Relaxed crystal structures

NaInSn2P4 (I-4), relaxed in r2SCAN:
{"group": "I-4", "cell": {"a": 6.021, "c": 11.654}, "sites": [["Na", "2a", 0, 0, 0], ["In", "2c", 0, 0.5, 0.25], ["Sn", "2b", 0, 0, 0.5], ["Sn", "2d", 0, 0.5, 0.75], ["P", "8g", 0.2645, 0.2569, 0.127]]}

LiInSn2P4 (I-4), relaxed in r2SCAN:
{"group": "I-4", "cell": {"a": 5.835, "c": 11.504}, "sites": [["Li", "2a", 0, 0, 0], ["In", "2c", 0, 0.5, 0.25], ["Sn", "2b", 0, 0, 0.5], ["Sn", "2d", 0, 0.5, 0.75], ["P", "8g", 0.2475, 0.241, 0.12]]}

MgSnAsP (Pna21), relaxed in r2SCAN:
{"group": "Pna2_1", "cell": {"a": 7.209, "b": 8.469, "c": 6.894}, "sites": [["Mg", "4a", 0.0818, 0.1155, 0], ["Sn", "4a", 0.0822, 0.6292, -0.01], ["P", "4a", 0.0863, 0.1277, 0.3702], ["As", "4a", 0.0781, 0.6271, 0.3696]]}

MgSnP2 (P41212), relaxed in r2SCAN:
{"group": "P4_12_12", "cell": {"a": 7.061, "c": 8.417}, "sites": [["Sn", "4a", 0.1768, 0.1768, 0], ["Mg", "4a", 0.8247, 0.8247, 0], ["P", "8b", 0.3169, 0.3123, 0.7524]]}

MgGeAsP (I212121), relaxed in r2SCAN:
{"group": "I2_12_12_1", "cell": {"a": 5.9, "b": 5.821, "c": 10.855}, "sites": [["Mg", "4c", 0, 0.25, 0.1332], ["Ge", "4c", 0, 0.25, 0.628], ["P", "4a", 0.7161, 0, 0.25], ["As", "4b", 0.25, 0.9788, 0]]}

MgSnAsP (R3m), relaxed in r2SCAN:
{"group": "R3m", "cell": {"a": 3.846, "c": 19.582}, "sites": [["Mg", "3a", 0, 0, 0], ["Sn", "3a", 0, 0, 0.508], ["P", "3a", 0, 0, 0.2533], ["As", "3a", 0, 0, 0.7552]]}
